Relaxed structures from a DFT study of SiCl2 adsorbed on Si-terminated C49-TiSi2(021) (axes a < c < b)

They can include metastable forms and reference structures, such as a clean host or a free molecule. Learned potentials proposed many of the starting structures, and made any amorphous part.

A slab (Cl2Si61Ti30), relaxed in rev-vdW-DF2 with the first 50 atoms held:
93
Lattice="11.7086 0 0 -1.6479 11.592 0 0 0 25" pbc="T T F"
Si 1.822 2.099 6
Si 10.859 4.418 6
Si 8.188 6.736 6
Si 5.517 9.055 6
Si 2.845 11.373 6
Si 8.806 2.053 6.371
Si 6.135 4.371 6.371
Si 3.464 6.689 6.371
Si 0.793 9.008 6.371
Si 9.83 11.326 6.371
Ti 7.108 0.096 7.026
Ti 4.437 2.414 7.026
Ti 1.766 4.732 7.026
Ti -0.906 7.051 7.026
Ti 8.132 9.369 7.026
Ti 11.299 2.226 7.299
Ti 8.627 4.544 7.299
Ti 5.956 6.863 7.299
Ti 3.285 9.181 7.299
Ti 0.614 11.499 7.299
Si 9.6 0.269 7.954
Si 6.929 2.587 7.954
Si 4.258 4.906 7.954
Si 1.586 7.224 7.954
Si -1.085 9.543 7.954
Si 4.876 0.222 8.325
Si 2.205 2.541 8.325
Si -0.466 4.859 8.325
Si 8.571 7.177 8.325
Si 5.9 9.496 8.325
Si 0.732 0.844 9.162
Si 9.77 3.162 9.162
Si 7.098 5.481 9.162
Si 4.427 7.799 9.162
Si 1.756 10.117 9.162
Si 7.717 0.797 9.533
Si 5.045 3.115 9.533
Si 2.374 5.434 9.533
Si -0.297 7.752 9.533
Si 8.74 10.07 9.533
Ti 3.347 1.158 10.188
Ti 0.676 3.477 10.188
Ti 9.713 5.795 10.188
Ti 7.042 8.114 10.188
Ti 4.371 10.432 10.188
Ti 10.209 0.97 10.46
Ti 7.538 3.289 10.46
Ti 4.866 5.607 10.46
Ti 2.195 7.926 10.46
Ti -0.476 10.244 10.46
Si 5.851 1.336 11.136
Si 3.171 3.662 11.136
Si 0.502 5.971 11.137
Si 9.538 8.291 11.135
Si 6.865 10.611 11.137
Si 1.119 1.302 11.489
Si 10.185 3.635 11.515
Si 7.518 5.964 11.512
Si 4.837 8.276 11.515
Si 2.155 10.565 11.489
Si 8.71 1.947 12.324
Si 6.049 4.271 12.308
Si 3.373 6.579 12.324
Si 0.695 8.88 12.319
Si 9.718 11.211 12.319
Si 3.929 1.829 12.759
Si 1.257 4.176 12.824
Si 10.293 6.46 12.816
Si 7.619 8.781 12.816
Si 4.981 11.106 12.824
Ti 8.583 4.496 13.334
Ti 5.914 6.812 13.334
Ti 0.542 11.417 13.269
Ti 11.259 2.174 13.359
Ti 3.239 9.134 13.359
Ti 6.462 2.073 13.59
Ti 3.814 4.371 13.59
Ti 1.125 6.682 13.617
Ti 10.161 9.01 13.619
Ti 7.481 11.328 13.617
Si 4.704 0.083 14.311
Si 2.091 2.35 14.311
Si -0.548 4.763 14.37
Si 8.493 7.088 14.364
Si 5.816 9.401 14.37
Si 8.887 2.152 14.639
Si 6.224 4.473 14.619
Si 3.551 6.783 14.639
Si 0.88 9.109 14.635
Si 9.918 11.427 14.635
Si 3.483 1.315 15.957
Cl 2.397 0.064 17.243
Cl 4.527 2.517 17.31

A slab (Cl2Si61Ti30), relaxed in rev-vdW-DF2 with the first 50 atoms held:
93
Lattice="11.7086 0 0 -1.6479 11.592 0 0 0 25" pbc="T T F"
Si 1.822 2.099 6
Si 10.859 4.418 6
Si 8.188 6.736 6
Si 5.517 9.055 6
Si 2.845 11.373 6
Si 8.806 2.053 6.371
Si 6.135 4.371 6.371
Si 3.464 6.689 6.371
Si 0.793 9.008 6.371
Si 9.83 11.326 6.371
Ti 7.108 0.096 7.026
Ti 4.437 2.414 7.026
Ti 1.766 4.732 7.026
Ti -0.906 7.051 7.026
Ti 8.132 9.369 7.026
Ti 11.299 2.226 7.299
Ti 8.627 4.544 7.299
Ti 5.956 6.863 7.299
Ti 3.285 9.181 7.299
Ti 0.614 11.499 7.299
Si 9.6 0.269 7.954
Si 6.929 2.587 7.954
Si 4.258 4.906 7.954
Si 1.586 7.224 7.954
Si -1.085 9.543 7.954
Si 4.876 0.222 8.325
Si 2.205 2.541 8.325
Si -0.466 4.859 8.325
Si 8.571 7.177 8.325
Si 5.9 9.496 8.325
Si 0.732 0.844 9.162
Si 9.77 3.162 9.162
Si 7.098 5.481 9.162
Si 4.427 7.799 9.162
Si 1.756 10.117 9.162
Si 7.717 0.797 9.533
Si 5.045 3.115 9.533
Si 2.374 5.434 9.533
Si -0.297 7.752 9.533
Si 8.74 10.07 9.533
Ti 3.347 1.158 10.188
Ti 0.676 3.477 10.188
Ti 9.713 5.795 10.188
Ti 7.042 8.114 10.188
Ti 4.371 10.432 10.188
Ti 10.209 0.97 10.46
Ti 7.538 3.289 10.46
Ti 4.866 5.607 10.46
Ti 2.195 7.926 10.46
Ti -0.476 10.244 10.46
Si 5.844 1.337 11.132
Si 3.172 3.656 11.132
Si 0.499 5.975 11.139
Si 9.54 8.293 11.129
Si 6.869 10.609 11.139
Si 1.147 1.324 11.513
Si 10.184 3.636 11.514
Si 7.493 5.936 11.499
Si 4.838 8.277 11.514
Si 2.173 10.595 11.513
Si 8.713 1.937 12.322
Si 6.035 4.255 12.327
Si 3.363 6.581 12.322
Si 0.71 8.899 12.323
Si 9.734 11.229 12.323
Si 3.927 1.826 12.802
Si 1.26 4.137 12.799
Si 10.283 6.471 12.847
Si 7.631 8.773 12.846
Si 4.942 11.103 12.8
Ti 11.25 2.167 13.343
Ti 8.583 4.469 13.334
Ti 5.888 6.808 13.334
Ti 3.233 9.124 13.343
Ti 0.571 11.45 13.335
Ti 6.458 2.048 13.611
Ti 3.79 4.364 13.611
Ti 1.115 6.681 13.617
Ti 10.186 9.038 13.605
Ti 7.481 11.318 13.616
Si 4.796 0.136 14.364
Si 2.131 2.449 14.364
Si -0.531 4.734 14.353
Si 8.37 6.946 14.357
Si 5.786 9.415 14.353
Si 8.88 2.141 14.638
Si 6.214 4.461 14.644
Si 3.541 6.774 14.638
Si 0.875 9.124 14.642
Si 9.934 11.423 14.641
Si 9.566 8.32 15.974
Cl 10.657 7.087 17.259
Cl 8.195 9.228 17.263

A slab (Cl2Si61Ti30), relaxed in rev-vdW-DF2 with the first 50 atoms held:
93
Lattice="11.7086 0 0 -1.6479 11.592 0 0 0 25" pbc="T T F"
Si 1.822 2.099 6
Si 10.859 4.418 6
Si 8.188 6.736 6
Si 5.517 9.055 6
Si 2.845 11.373 6
Si 8.806 2.053 6.371
Si 6.135 4.371 6.371
Si 3.464 6.689 6.371
Si 0.793 9.008 6.371
Si 9.83 11.326 6.371
Ti 7.108 0.096 7.026
Ti 4.437 2.414 7.026
Ti 1.766 4.732 7.026
Ti -0.906 7.051 7.026
Ti 8.132 9.369 7.026
Ti 11.299 2.226 7.299
Ti 8.627 4.544 7.299
Ti 5.956 6.863 7.299
Ti 3.285 9.181 7.299
Ti 0.614 11.499 7.299
Si 9.6 0.269 7.954
Si 6.929 2.587 7.954
Si 4.258 4.906 7.954
Si 1.586 7.224 7.954
Si -1.085 9.543 7.954
Si 4.876 0.222 8.325
Si 2.205 2.541 8.325
Si -0.466 4.859 8.325
Si 8.571 7.177 8.325
Si 5.9 9.496 8.325
Si 0.732 0.844 9.162
Si 9.77 3.162 9.162
Si 7.098 5.481 9.162
Si 4.427 7.799 9.162
Si 1.756 10.117 9.162
Si 7.717 0.797 9.533
Si 5.045 3.115 9.533
Si 2.374 5.434 9.533
Si -0.297 7.752 9.533
Si 8.74 10.07 9.533
Ti 3.347 1.158 10.188
Ti 0.676 3.477 10.188
Ti 9.713 5.795 10.188
Ti 7.042 8.114 10.188
Ti 4.371 10.432 10.188
Ti 10.209 0.97 10.46
Ti 7.538 3.289 10.46
Ti 4.866 5.607 10.46
Ti 2.195 7.926 10.46
Ti -0.476 10.244 10.46
Si 5.845 1.338 11.133
Si 3.173 3.657 11.133
Si 0.508 5.974 11.129
Si 6.867 10.618 11.129
Si 9.536 8.289 11.154
Si 1.151 1.327 11.516
Si 10.196 3.636 11.508
Si 7.503 5.946 11.504
Si 4.836 8.288 11.508
Si 2.175 10.6 11.516
Si 8.716 1.942 12.313
Si 3.368 6.585 12.313
Si 0.706 8.904 12.323
Si 9.739 11.226 12.323
Si 6.062 4.287 12.398
Si 3.93 1.83 12.791
Si 1.254 4.139 12.805
Si 10.324 6.438 12.81
Si 7.592 8.809 12.81
Si 4.945 11.098 12.806
Ti 11.246 2.174 13.343
Ti 8.613 4.473 13.3
Ti 5.887 6.839 13.3
Ti 3.241 9.122 13.343
Ti 0.573 11.453 13.339
Ti 6.458 2.045 13.594
Ti 3.787 4.363 13.594
Ti 1.122 6.678 13.616
Ti 10.177 9.027 13.603
Ti 7.477 11.324 13.616
Si 8.518 7.117 14.284
Si 4.796 0.139 14.354
Si 2.134 2.45 14.354
Si -0.525 4.734 14.359
Si 5.785 9.419 14.359
Si 8.864 2.153 14.632
Si 3.555 6.76 14.632
Si 0.881 9.102 14.639
Si 9.911 11.427 14.638
Si 6.151 4.391 14.778
Si 7.473 5.913 15.984
Cl 8.812 4.951 17.273
Cl 6.335 7.104 17.275

A slab (Cl2Si61Ti30), relaxed in rev-vdW-DF2 with the first 50 atoms held:
93
Lattice="11.7086 0 0 -1.6479 11.592 0 0 0 25" pbc="T T F"
Si 1.822 2.099 6
Si 10.859 4.418 6
Si 8.188 6.736 6
Si 5.517 9.055 6
Si 2.845 11.373 6
Si 8.806 2.053 6.371
Si 6.135 4.371 6.371
Si 3.464 6.689 6.371
Si 0.793 9.008 6.371
Si 9.83 11.326 6.371
Ti 7.108 0.096 7.026
Ti 4.437 2.414 7.026
Ti 1.766 4.732 7.026
Ti -0.906 7.051 7.026
Ti 8.132 9.369 7.026
Ti 11.299 2.226 7.299
Ti 8.627 4.544 7.299
Ti 5.956 6.863 7.299
Ti 3.285 9.181 7.299
Ti 0.614 11.499 7.299
Si 9.6 0.269 7.954
Si 6.929 2.587 7.954
Si 4.258 4.906 7.954
Si 1.586 7.224 7.954
Si -1.085 9.543 7.954
Si 4.876 0.222 8.325
Si 2.205 2.541 8.325
Si -0.466 4.859 8.325
Si 8.571 7.177 8.325
Si 5.9 9.496 8.325
Si 0.732 0.844 9.162
Si 9.77 3.162 9.162
Si 7.098 5.481 9.162
Si 4.427 7.799 9.162
Si 1.756 10.117 9.162
Si 7.717 0.797 9.533
Si 5.045 3.115 9.533
Si 2.374 5.434 9.533
Si -0.297 7.752 9.533
Si 8.74 10.07 9.533
Ti 3.347 1.158 10.188
Ti 0.676 3.477 10.188
Ti 9.713 5.795 10.188
Ti 7.042 8.114 10.188
Ti 4.371 10.432 10.188
Ti 10.209 0.97 10.46
Ti 7.538 3.289 10.46
Ti 4.866 5.607 10.46
Ti 2.195 7.926 10.46
Ti -0.476 10.244 10.46
Si 3.183 3.656 11.122
Si 0.494 5.977 11.132
Si 9.537 8.287 11.148
Si 6.87 10.611 11.132
Si 5.847 1.354 11.159
Si 1.151 1.322 11.51
Si 10.198 3.611 11.48
Si 7.488 5.923 11.493
Si 4.822 8.298 11.477
Si 2.166 10.595 11.516
Si 8.696 1.932 12.316
Si 3.366 6.589 12.305
Si 0.69 8.897 12.321
Si 9.742 11.216 12.326
Si 6.101 4.32 12.608
Si 3.934 1.848 12.81
Si 1.247 4.147 12.781
Si 10.295 6.462 12.816
Si 7.627 8.793 12.8
Si 4.969 11.102 12.79
Ti 11.257 2.171 13.32
Ti 8.707 4.458 13.289
Ti 5.872 6.943 13.268
Ti 3.243 9.112 13.323
Ti 0.556 11.449 13.336
Ti 3.727 4.383 13.594
Ti 1.135 6.689 13.604
Ti 10.157 9.004 13.631
Ti 7.497 11.337 13.614
Ti 6.463 1.991 13.703
Si 4.732 0.013 14.237
Si 2.111 2.456 14.334
Si -0.504 4.758 14.34
Si 5.821 9.438 14.339
Si 8.462 7.085 14.428
Si 8.92 2.16 14.623
Si 3.564 6.756 14.627
Si 0.871 9.089 14.636
Si 9.908 11.42 14.644
Si 6.934 5.232 14.895
Si 4.997 4.238 15.817
Cl 5.888 2.259 16.286
Cl 4.495 4.932 17.717

A slab (Cl2Si61Ti30), relaxed in rev-vdW-DF2 with the first 50 atoms held:
93
Lattice="11.7086 0 0 -1.6479 11.592 0 0 0 25" pbc="T T F"
Si 1.822 2.099 6
Si 10.859 4.418 6
Si 8.188 6.736 6
Si 5.517 9.055 6
Si 2.845 11.373 6
Si 8.806 2.053 6.371
Si 6.135 4.371 6.371
Si 3.464 6.689 6.371
Si 0.793 9.008 6.371
Si 9.83 11.326 6.371
Ti 7.108 0.096 7.026
Ti 4.437 2.414 7.026
Ti 1.766 4.732 7.026
Ti -0.906 7.051 7.026
Ti 8.132 9.369 7.026
Ti 11.299 2.226 7.299
Ti 8.627 4.544 7.299
Ti 5.956 6.863 7.299
Ti 3.285 9.181 7.299
Ti 0.614 11.499 7.299
Si 9.6 0.269 7.954
Si 6.929 2.587 7.954
Si 4.258 4.906 7.954
Si 1.586 7.224 7.954
Si -1.085 9.543 7.954
Si 4.876 0.222 8.325
Si 2.205 2.541 8.325
Si -0.466 4.859 8.325
Si 8.571 7.177 8.325
Si 5.9 9.496 8.325
Si 0.732 0.844 9.162
Si 9.77 3.162 9.162
Si 7.098 5.481 9.162
Si 4.427 7.799 9.162
Si 1.756 10.117 9.162
Si 7.717 0.797 9.533
Si 5.045 3.115 9.533
Si 2.374 5.434 9.533
Si -0.297 7.752 9.533
Si 8.74 10.07 9.533
Ti 3.347 1.158 10.188
Ti 0.676 3.477 10.188
Ti 9.713 5.795 10.188
Ti 7.042 8.114 10.188
Ti 4.371 10.432 10.188
Ti 10.209 0.97 10.46
Ti 7.538 3.289 10.46
Ti 4.866 5.607 10.46
Ti 2.195 7.926 10.46
Ti -0.476 10.244 10.46
Si 5.855 1.331 11.128
Si 3.163 3.655 11.138
Si 0.502 5.975 11.134
Si 9.536 8.293 11.135
Si 6.863 10.608 11.131
Si 1.146 1.328 11.523
Si 10.187 3.642 11.516
Si 7.521 5.959 11.52
Si 4.844 8.278 11.516
Si 2.173 10.597 11.514
Si 8.722 1.944 12.303
Si 6.051 4.265 12.329
Si 3.369 6.584 12.321
Si 0.698 8.907 12.326
Si 9.755 11.265 12.417
Si 3.972 1.823 12.76
Si 1.248 4.174 12.809
Si 10.292 6.464 12.795
Si 7.618 8.774 12.796
Si 4.94 11.094 12.817
Ti 5.904 6.806 13.336
Ti 3.233 9.122 13.335
Ti 0.595 11.46 13.34
Ti 11.271 2.208 13.403
Ti 8.593 4.482 13.35
Ti 6.49 2.045 13.614
Ti 3.796 4.369 13.608
Ti 1.112 6.695 13.625
Ti 10.145 8.999 13.6
Ti 7.466 11.306 13.567
Si 2.174 2.436 14.285
Si 4.781 0.142 14.357
Si -0.578 4.797 14.382
Si 8.498 7.073 14.353
Si 5.814 9.395 14.351
Si 8.906 2.101 14.637
Si 6.222 4.46 14.645
Si 3.542 6.778 14.635
Si 0.864 9.108 14.645
Si 9.88 11.309 14.805
Si -0.08 1.835 15.922
Cl 1.501 1.95 17.309
Cl 10.023 2.034 17.321
